Relaxed structures: Pnma Ca2Sn(100) on F-43m BAs(110)

2 cells of Ca2Sn(100) on 6 of BAs(110), with [001] along [001]; the film is strained by +0.6% and +0.3% in the plane and −0.6% along its normal. The learned potential PET-MAD placed the film on the substrate, for up to three pairs of terminations. DFT then relaxed up to 6 Å on each side of the interface, with the rest of the substrate held and the rest of the film rigid, and the same atoms of each slab alone.

The interface (84 As, 84 B, 48 Ca and 24 Sn atoms), relaxed in r2SCAN+rVV10:
240
Lattice="0 9.5609 0 -10.1409 0 0 0 0 60.48" pbc="T T F"
As -6.764 1.116 7.329
As -3.384 1.116 7.329
As -0.003 1.116 7.329
As -6.764 5.897 7.329
As -3.384 5.897 7.329
As -0.003 5.897 7.329
B -8.454 2.119 7.856
B -5.073 2.119 7.856
B -1.693 2.119 7.856
B -8.454 6.899 7.856
B -5.073 6.899 7.856
B -1.693 6.899 7.856
As -8.451 3.611 9.17
As -5.071 3.611 9.17
As -1.69 3.611 9.17
B -6.762 4.776 9.155
B -3.381 4.776 9.155
B -0.001 4.776 9.155
As -8.451 8.392 9.17
As -5.071 8.392 9.17
As -1.69 8.392 9.17
B -6.762 9.556 9.155
B -3.381 9.556 9.155
B -0.001 9.556 9.155
As -10.138 1.188 10.856
As -6.758 1.188 10.856
As -3.378 1.188 10.856
B -8.448 2.383 10.873
B -5.068 2.383 10.873
B -1.688 2.383 10.873
As -10.138 5.969 10.856
As -6.758 5.969 10.856
As -3.378 5.969 10.856
B -8.448 7.164 10.873
B -5.068 7.164 10.873
B -1.688 7.164 10.873
B -6.761 0 12.548
B -3.38 0 12.548
B 0 0 12.548
As -8.451 3.585 12.548
As -5.07 3.585 12.548
As -1.69 3.585 12.548
B -6.761 4.78 12.548
B -3.38 4.78 12.548
B 0 4.78 12.548
As -8.451 8.366 12.548
As -5.07 8.366 12.548
As -1.69 8.366 12.548
As -6.761 1.195 14.238
As -3.38 1.195 14.238
As 0 1.195 14.238
B -8.451 2.39 14.238
B -5.07 2.39 14.238
B -1.69 2.39 14.238
As -6.761 5.976 14.238
As -3.38 5.976 14.238
As 0 5.976 14.238
B -8.451 7.171 14.238
B -5.07 7.171 14.238
B -1.69 7.171 14.238
B -6.761 0 15.929
B -3.38 0 15.929
B 0 0 15.929
As -8.451 3.585 15.929
As -5.07 3.585 15.929
As -1.69 3.585 15.929
B -6.761 4.78 15.929
B -3.38 4.78 15.929
B 0 4.78 15.929
As -8.451 8.366 15.929
As -5.07 8.366 15.929
As -1.69 8.366 15.929
As -6.761 1.195 17.619
As -3.38 1.195 17.619
As 0 1.195 17.619
B -8.451 2.39 17.619
B -5.07 2.39 17.619
B -1.69 2.39 17.619
As -6.761 5.976 17.619
As -3.38 5.976 17.619
As 0 5.976 17.619
B -8.451 7.171 17.619
B -5.07 7.171 17.619
B -1.69 7.171 17.619
B -6.761 0 19.309
B -3.38 0 19.309
B 0 0 19.309
As -8.451 3.585 19.309
As -5.07 3.585 19.309
As -1.69 3.585 19.309
B -6.761 4.78 19.309
B -3.38 4.78 19.309
B 0 4.78 19.309
As -8.451 8.366 19.309
As -5.07 8.366 19.309
As -1.69 8.366 19.309
As -6.761 1.195 20.999
As -3.38 1.195 20.999
As 0 1.195 20.999
B -8.451 2.39 20.999
B -5.07 2.39 20.999
B -1.69 2.39 20.999
As -6.761 5.976 20.999
As -3.38 5.976 20.999
As 0 5.976 20.999
B -8.451 7.171 20.999
B -5.07 7.171 20.999
B -1.69 7.171 20.999
B -6.761 0 22.689
B -3.38 0 22.689
B 0 0 22.689
As -8.451 3.585 22.689
As -5.07 3.585 22.689
As -1.69 3.585 22.689
B -6.761 4.78 22.689
B -3.38 4.78 22.689
B 0 4.78 22.689
As -8.451 8.366 22.689
As -5.07 8.366 22.689
As -1.69 8.366 22.689
As -6.761 1.195 24.379
As -3.38 1.195 24.379
As 0 1.195 24.379
B -8.451 2.39 24.379
B -5.07 2.39 24.379
B -1.69 2.39 24.379
As -6.761 5.976 24.379
As -3.38 5.976 24.379
As 0 5.976 24.379
B -8.451 7.171 24.379
B -5.07 7.171 24.379
B -1.69 7.171 24.379
B -6.761 4.75 26.035
B -3.375 9.551 26.045
B -0.005 9.551 26.045
As -8.457 3.58 26.061
As -5.064 3.58 26.061
As -1.69 3.583 26.093
B -3.372 4.78 26.104
B -0.008 4.78 26.104
As -8.463 8.365 26.052
As -5.058 8.365 26.052
As -1.69 8.355 26.09
B -6.761 9.549 26.081
B -8.429 2.356 27.704
B -5.091 2.356 27.704
As -6.761 6.048 27.678
B -8.472 7.158 27.694
B -5.049 7.158 27.693
As -6.761 1.169 27.803
As -3.375 1.188 27.755
As -0.005 1.188 27.755
B -1.69 2.407 27.799
B -1.69 7.138 27.766
As -3.381 5.967 27.86
As 0.001 5.967 27.86
B -6.761 4.639 29.037
B -10.114 9.358 29.233
B -3.406 9.358 29.233
As -8.39 3.601 29.401
As -5.131 3.602 29.401
As -8.394 8.269 29.421
As -5.127 8.269 29.421
B -6.76 9.505 29.482
As -1.69 3.569 29.58
B -10.088 4.764 29.604
B -3.434 4.764 29.604
As -1.69 8.357 29.563
Ca -9.747 1.772 30.907
Ca -3.777 1.771 30.907
Ca -9.809 8.096 31.753
Ca -3.711 8.094 31.753
Sn -6.761 0.363 31.939
Ca -6.762 3.482 31.967
Sn -9.415 5.177 32.047
Sn -4.108 5.176 32.047
Ca -1.691 3.583 32.775
Sn -1.691 0.545 33.258
Ca -6.761 6.988 33.456
Ca -1.691 6.808 34.196
Ca -8.928 0.984 34.348
Ca -4.594 0.983 34.347
Ca -9.159 4.562 35.081
Ca -4.364 4.561 35.08
Sn -6.761 2.771 36.02
Sn -1.691 2.771 36.02
Sn -9.297 7.552 36.01
Sn -4.226 7.552 36.01
Ca -6.761 9.27 36.74
Ca -1.691 9.27 36.74
Ca -6.761 5.572 37.804
Ca -1.691 5.572 37.804
Ca -9.297 2.047 38.156
Ca -4.226 2.047 38.156
Ca -9.297 7.91 39.22
Ca -4.226 7.91 39.22
Sn -6.761 0.067 39.949
Sn -1.691 0.067 39.949
Sn -9.297 4.848 39.94
Sn -4.226 4.848 39.94
Ca -6.761 3.129 40.67
Ca -1.691 3.129 40.67
Ca -6.761 6.827 41.733
Ca -1.691 6.827 41.733
Ca -9.297 0.791 42.086
Ca -4.226 0.791 42.086
Ca -9.297 4.49 43.15
Ca -4.226 4.49 43.15
Sn -6.761 2.771 43.879
Sn -1.691 2.771 43.879
Sn -9.297 7.552 43.87
Sn -4.226 7.552 43.87
Ca -6.761 9.27 44.599
Ca -1.691 9.27 44.599
Ca -6.761 5.572 45.663
Ca -1.691 5.572 45.663
Ca -9.297 2.047 46.015
Ca -4.226 2.047 46.015
Ca -9.297 7.91 47.079
Ca -4.226 7.91 47.079
Sn -6.761 0.067 47.809
Sn -1.691 0.067 47.809
Sn -9.297 4.848 47.799
Sn -4.226 4.848 47.799
Ca -6.762 3.12 48.494
Ca -1.692 3.12 48.494
Ca -6.757 6.8 49.595
Ca -1.686 6.8 49.595
Ca -9.291 0.784 50.053
Ca -4.221 0.784 50.053
Ca -9.296 4.333 50.948
Ca -4.226 4.333 50.948
Sn -6.762 2.714 51.635
Sn -1.692 2.714 51.635
Sn -9.295 7.409 52.024
Sn -4.225 7.409 52.024
Ca -6.763 9.364 52.651
Ca -1.692 9.364 52.651
Ca -6.762 5.571 53.168
Ca -1.692 5.571 53.168

The strained slab of Pnma Ca2Sn(100) alone (48 Ca and 24 Sn atoms), relaxed in r2SCAN+rVV10:
72
Lattice="0 9.5609 0 -10.1409 0 0 0 0 35.84" pbc="T T F"
Ca -9.3 2.343 6.659
Ca -4.232 2.343 6.659
Ca -9.304 8.106 7.154
Ca -4.229 8.105 7.153
Sn -6.763 0.504 7.785
Sn -1.693 0.503 7.777
Sn -9.301 5.201 8.193
Sn -4.23 5.202 8.193
Ca -6.764 3.572 8.883
Ca -1.694 3.571 8.878
Ca -6.759 7.128 9.766
Ca -1.69 7.128 9.758
Ca -9.296 1.097 10.231
Ca -4.224 1.097 10.231
Ca -9.301 4.783 11.335
Ca -4.229 4.783 11.335
Sn -6.765 3.056 12.033
Sn -1.694 3.056 12.033
Sn -9.3 7.836 12.023
Sn -4.23 7.836 12.023
Ca -6.765 9.555 12.753
Ca -1.695 9.555 12.753
Ca -6.765 5.856 13.816
Ca -1.694 5.856 13.816
Ca -9.3 2.332 14.169
Ca -4.23 2.332 14.169
Ca -9.3 8.194 15.233
Ca -4.23 8.194 15.233
Sn -6.765 0.352 15.962
Sn -1.695 0.352 15.962
Sn -9.3 5.132 15.953
Sn -4.23 5.132 15.953
Ca -6.765 3.414 16.683
Ca -1.694 3.414 16.683
Ca -6.765 7.112 17.746
Ca -1.694 7.112 17.746
Ca -9.3 1.076 18.099
Ca -4.23 1.076 18.099
Ca -9.3 4.774 19.163
Ca -4.23 4.774 19.163
Sn -6.765 3.056 19.892
Sn -1.694 3.056 19.892
Sn -9.3 7.836 19.882
Sn -4.23 7.836 19.882
Ca -6.765 9.555 20.612
Ca -1.695 9.555 20.612
Ca -6.765 5.856 21.676
Ca -1.694 5.856 21.676
Ca -9.3 2.332 22.028
Ca -4.23 2.332 22.028
Ca -9.3 8.194 23.092
Ca -4.23 8.194 23.092
Sn -6.765 0.352 23.822
Sn -1.695 0.352 23.822
Sn -9.3 5.132 23.812
Sn -4.23 5.132 23.812
Ca -6.766 3.405 24.507
Ca -1.695 3.405 24.507
Ca -6.761 7.085 25.608
Ca -1.69 7.085 25.608
Ca -9.295 1.068 26.066
Ca -4.224 1.068 26.066
Ca -9.3 4.618 26.961
Ca -4.229 4.618 26.961
Sn -6.766 2.998 27.648
Sn -1.695 2.998 27.648
Sn -9.299 7.694 28.036
Sn -4.228 7.694 28.036
Ca -6.766 0.087 28.663
Ca -1.696 0.087 28.663
Ca -6.766 5.856 29.181
Ca -1.696 5.856 29.181
